Relaxed surfaces of CaTe2O5 (P42/nbc)

Miller indices refer to the conventional cell with roughly a = 9.1 Å, c = 13.7 Å. A slab's termination, or an adsorbate's site, needn't be the most stable one. Unless it was free, the lattice is the bulk crystal's, which may come from another functional.

A (110) slab (16 Ca, 80 O and 32 Te atoms), relaxed in r2SCAN with the first 52 atoms held:
128
Lattice="12.9057 0 0 0 13.3342 0 0 0 29.856" pbc="T T F"
O 8.024 1.788 12.177
O 4.881 4.879 12.177
O 11.334 8.456 12.177
O 1.572 11.546 12.177
O 10.644 0.665 12.326
Te 3.362 1.579 12.283
Te 9.544 5.088 12.283
O 2.261 6.002 12.326
O 8.714 7.332 12.326
Te 3.091 8.246 12.283
Te 9.815 11.755 12.283
O 4.192 12.669 12.326
O 0.475 1.788 13.273
O 12.431 4.879 13.273
O 5.978 8.456 13.273
O 6.928 11.546 13.273
O 5.829 0.665 13.963
O 7.077 6.002 13.963
O 0.624 7.332 13.963
O 12.281 12.669 13.963
O 6.453 3.334 14.234
O 0 10.001 14.234
Te 12.324 1.579 14.792
Te 0.582 5.088 14.792
Te 7.035 8.246 14.792
Te 5.871 11.755 14.792
Te 7.035 1.579 15.064
Te 5.871 5.088 15.064
Te 12.324 8.246 15.064
Te 0.582 11.755 15.064
O 0 3.334 15.622
O 6.453 10.001 15.622
O 0.624 0.665 15.893
O 12.281 6.002 15.893
O 5.829 7.332 15.893
O 7.077 12.669 15.893
O 5.978 1.788 16.583
O 6.928 4.879 16.583
O 0.475 8.456 16.583
O 12.431 11.546 16.583
O 8.714 0.665 17.53
O 4.192 6.002 17.53
O 10.644 7.332 17.53
O 2.261 12.669 17.53
Te 3.091 1.579 17.573
Te 9.815 5.088 17.573
Te 3.362 8.246 17.573
Te 9.544 11.755 17.573
O 11.334 1.788 17.679
O 1.572 4.879 17.679
O 8.024 8.456 17.679
O 4.881 11.546 17.679
O 0 3.334 7.884
O 6.453 10.001 7.884
O 10.487 1.767 8.087
O 2.418 4.9 8.087
O 8.871 8.434 8.087
O 4.035 11.567 8.087
Te 12.254 1.546 8.269
Te 0.652 5.121 8.269
Te 7.105 8.214 8.269
Te 5.801 11.788 8.269
O 12.385 1.602 10.156
O 0.521 5.066 10.156
O 6.974 8.269 10.156
O 5.932 11.733 10.156
O 2.251 0.654 11.092
Te 9.567 1.595 11.117
Te 3.338 5.073 11.117
O 10.655 6.013 11.092
O 4.202 7.322 11.092
Te 9.791 8.262 11.117
Te 3.115 11.74 11.117
O 8.703 12.68 11.092
O 4.921 1.815 11.277
O 7.984 4.852 11.277
O 1.532 8.482 11.277
O 11.374 11.52 11.277
Ca 0 3.334 11.553
Ca 6.453 10.001 11.553
O 2.519 3.337 11.724
O 10.387 3.33 11.724
O 3.934 10.004 11.724
O 8.972 9.997 11.724
Ca 0 0.016 11.769
Ca 0 6.651 11.769
Ca 6.453 6.683 11.769
Ca 6.453 13.318 11.769
Ca 6.453 3.334 11.938
Ca 0 10.001 11.938
Ca 0 3.334 17.919
Ca 6.453 10.001 17.919
Ca 6.453 0.016 18.087
O 3.934 3.337 18.132
O 8.972 3.33 18.132
Ca 0 6.683 18.087
Ca 6.453 6.651 18.087
O 2.519 10.004 18.132
O 10.387 9.997 18.132
Ca 0 13.318 18.087
Ca 6.453 3.334 18.303
Ca 0 10.001 18.303
O 1.532 1.815 18.579
O 11.374 4.852 18.579
O 4.921 8.482 18.579
O 7.984 11.52 18.579
Te 9.791 1.595 18.739
Te 3.115 5.073 18.739
Te 9.567 8.262 18.739
Te 3.338 11.74 18.739
O 4.202 0.654 18.764
O 8.703 6.013 18.764
O 2.251 7.322 18.764
O 10.655 12.68 18.764
O 6.974 1.602 19.7
O 5.932 5.066 19.7
O 12.385 8.269 19.7
O 0.521 11.733 19.7
Te 7.105 1.546 21.587
Te 5.801 5.121 21.587
Te 12.254 8.214 21.587
Te 0.652 11.788 21.587
O 8.871 1.767 21.769
O 4.035 4.9 21.769
O 10.487 8.434 21.769
O 2.418 11.567 21.769
O 6.453 3.334 21.972
O 0 10.001 21.972

A (100) slab (16 Ca, 80 O and 32 Te atoms), relaxed in r2SCAN with the first 68 atoms held:
128
Lattice="9.1257 0 0 0 13.3342 0 0 0 33.2714" pbc="T T F"
Ca 2.281 0 12.073
Ca 2.281 3.334 12.073
Ca 2.281 6.667 12.073
Ca 2.281 10.001 12.073
O 0.834 1.788 12.848
O 3.729 11.546 12.848
O 4.322 6.002 13.23
O 0.241 7.332 13.23
O 1.506 4.879 13.52
O 3.057 8.456 13.52
Te 8.81 5.088 13.847
Te 4.878 8.246 13.847
O 4.072 3.334 13.863
O 0.491 10.001 13.863
Te 5.07 1.579 14.039
Te 8.618 11.755 14.039
O 3.439 0.665 14.113
O 1.124 12.669 14.113
O 8.002 0.665 14.595
O 5.687 12.669 14.595
Te 0.507 1.579 14.67
Te 4.056 11.755 14.67
O 8.635 3.334 14.845
O 5.054 10.001 14.845
Te 4.247 5.088 14.862
Te 0.315 8.246 14.862
O 6.069 4.879 15.189
O 7.62 8.456 15.189
O 8.885 6.002 15.478
O 4.804 7.332 15.478
O 5.397 1.788 15.86
O 8.291 11.546 15.86
Ca 6.844 0 16.636
Ca 6.844 3.334 16.636
Ca 6.844 6.667 16.636
Ca 6.844 10.001 16.636
O 8.291 1.788 17.411
O 5.397 11.546 17.411
O 4.804 6.002 17.793
O 8.885 7.332 17.793
O 7.62 4.879 18.083
O 6.069 8.456 18.083
O 5.054 3.334 18.426
Te 0.315 5.088 18.41
Te 4.247 8.246 18.41
O 8.635 10.001 18.426
Te 4.056 1.579 18.602
Te 0.507 11.755 18.602
O 5.687 0.665 18.676
O 8.002 12.669 18.676
O 1.124 0.665 19.158
Te 8.618 1.579 19.233
Te 5.07 11.755 19.233
O 3.439 12.669 19.158
O 0.491 3.334 19.408
Te 4.878 5.088 19.424
Te 8.81 8.246 19.424
O 4.072 10.001 19.408
O 3.057 4.879 19.751
O 1.506 8.456 19.751
O 0.241 6.002 20.041
O 4.322 7.332 20.041
O 3.729 1.788 20.423
O 0.834 11.546 20.423
Ca 2.281 0 21.199
Ca 2.281 3.334 21.199
Ca 2.281 6.667 21.199
Ca 2.281 10.001 21.199
Ca 6.55 2.958 7.977
Ca 7.139 10.376 7.977
O 8.465 1.908 8.203
O 5.224 11.427 8.203
O 4.542 6.289 8.549
O 0.021 7.045 8.549
O 4.623 3.583 9.013
O 7.587 4.637 8.963
O 6.102 8.697 8.963
O 9.065 9.751 9.013
O 5.622 1.14 9.084
O 8.066 12.194 9.084
Te 0.256 5.061 9.177
Te 4.307 8.273 9.177
Te 3.856 1.614 9.378
Te 0.707 11.72 9.378
O 1.07 0.481 9.941
O 3.493 12.853 9.941
Te 8.691 1.627 10.006
Te 4.998 11.707 10.006
Te 4.743 5.234 10.123
Te 8.946 8.1 10.123
O 0.612 3.194 10.335
O 3.95 10.14 10.335
O 2.98 4.985 10.65
O 1.582 8.35 10.65
O 0.216 5.913 10.855
O 4.346 7.421 10.855
O 3.719 1.831 11.224
O 0.844 11.503 11.224
O 0.889 1.781 22.011
O 3.674 11.553 22.011
O 4.299 5.952 22.397
O 0.263 7.382 22.397
O 1.579 4.917 22.677
O 2.984 8.417 22.677
O 3.962 3.29 23.112
Te 8.905 4.96 23.145
Te 4.784 8.374 23.145
O 0.601 10.044 23.112
O 3.481 0.644 23.23
O 1.081 12.69 23.23
Te 5.073 1.668 23.313
Te 8.615 11.666 23.313
O 8.017 0.791 23.786
Te 0.624 1.494 23.826
Te 3.939 11.84 23.826
O 5.672 12.543 23.786
Te 4.193 5.067 24.02
Te 0.37 8.267 24.02
O 8.999 3.316 24.163
O 4.689 10.018 24.163
O 5.996 4.844 24.411
O 7.692 8.49 24.411
O 8.931 5.987 24.725
O 4.758 7.347 24.725
O 5.327 1.667 25.137
O 8.362 11.667 25.137
Ca 6.844 6.667 25.345
Ca 6.844 0 25.47

A (102) slab (16 Ca, 80 O and 32 Te atoms), relaxed in r2SCAN with the first 52 atoms held:
128
Lattice="9.1257 0 0 0 22.6034 0 0 0 26.0391" pbc="T T F"
O 8.002 4.379 11.007
O 7.62 11.418 11.083
Te 4.878 16.825 11.304
O 3.057 17.212 11.28
Te 5.07 5.368 11.417
Te 0.315 11.277 11.445
O 4.804 14.968 11.528
Te 0.507 22.424 11.558
Ca 6.844 2.34 11.674
Ca 2.281 7.99 11.674
Ca 6.844 13.641 11.674
Ca 2.281 19.292 11.674
Te 0.507 4.859 11.789
O 4.804 12.314 11.82
Te 0.315 16.005 11.902
Te 5.07 21.915 11.93
Te 4.878 10.458 12.044
O 3.057 10.071 12.068
O 8.002 0.3 12.34
O 7.62 15.865 12.264
O 0.834 20.83 12.464
O 3.439 22.514 12.625
O 5.397 4.021 12.66
O 4.072 6.545 12.73
O 0.491 17.846 12.73
O 8.885 13.099 12.893
O 0.241 10.499 13.146
O 8.635 5.752 13.309
O 5.054 17.054 13.309
O 5.687 1.084 13.414
O 3.729 19.578 13.379
O 8.291 2.769 13.575
O 1.124 0.695 13.699
O 1.506 7.733 13.775
Te 4.247 13.14 13.995
O 6.069 13.528 13.972
Te 4.056 1.684 14.109
Te 8.81 7.593 14.137
O 4.322 11.284 14.219
Te 8.618 18.74 14.25
Ca 6.844 4.306 14.365
Ca 2.281 9.957 14.365
Ca 6.844 15.608 14.365
Ca 2.281 21.259 14.365
Te 8.618 1.174 14.481
O 4.322 8.63 14.511
Te 8.81 12.321 14.594
Te 4.056 18.23 14.622
Te 4.247 6.774 14.735
O 6.069 6.386 14.759
O 1.506 12.181 14.956
O 1.124 19.219 15.032
O 5.25 9.392 7.666
O 8.749 21.301 7.676
O 5.746 1.993 7.838
O 3.963 4.377 7.864
O 8.424 9.861 8.234
O 8.69 12.822 8.304
O 1.169 7.714 8.385
O 1.706 14.894 8.544
O 5.881 20.829 8.627
Ca 6.966 0.21 8.664
Ca 6.939 11.408 8.728
Te 8.982 14.598 8.691
Te 4.078 20.478 8.747
Te 4.451 2.886 8.825
Te 3.831 9.419 8.789
Ca 2.47 5.825 8.894
O 4.052 18.649 8.855
Ca 2.294 17.148 9.027
Te 8.732 20.034 8.985
Te 8.171 3.729 9.095
Te 8.792 8.374 9.211
O 4.287 15.864 9.224
O 5.779 13.472 9.332
O 0.851 4.146 9.364
O 1.404 19.631 9.391
O 8.192 1.979 9.679
O 3.756 7.793 9.726
Te 4.111 14.097 9.792
O 5.822 3.736 9.954
O 5.019 10.339 10.091
O 0.383 16.921 10.289
O 8.416 21.452 10.297
O 5.498 0.572 10.628
O 8.904 14.306 10.58
O 0.557 9.364 10.708
O 3.923 20.756 10.689
O 3.41 4.898 10.775
O 0.841 6.434 10.914
O 8.285 17.164 15.125
O 8.569 14.235 15.331
O 5.716 18.7 15.264
O 3.628 0.423 15.411
O 5.203 2.842 15.35
O 0.222 9.292 15.459
O 0.71 2.146 15.742
O 8.742 6.678 15.75
O 4.107 13.26 15.948
O 3.304 19.863 16.085
Te 5.015 9.501 16.247
O 5.37 15.806 16.314
O 0.933 21.619 16.36
O 7.722 3.967 16.648
O 3.347 10.126 16.707
O 8.275 19.453 16.675
O 4.839 7.734 16.815
Te 0.334 15.224 16.828
Te 0.955 19.869 16.944
Ca 6.832 6.45 17.012
Te 0.394 3.564 17.054
Ca 6.656 17.773 17.145
O 5.074 4.95 17.184
Te 4.674 20.712 17.214
Te 5.048 3.121 17.292
Te 0.144 9.001 17.348
Ca 2.187 12.19 17.311
Te 5.295 14.179 17.25
Ca 2.16 0.785 17.375
O 3.245 2.769 17.412
O 7.42 8.704 17.496
O 0.436 10.776 17.735
O 7.956 15.885 17.654
O 0.701 13.737 17.805
O 5.163 19.221 18.175
O 3.38 21.605 18.202
O 0.377 2.298 18.363
O 3.876 14.207 18.373
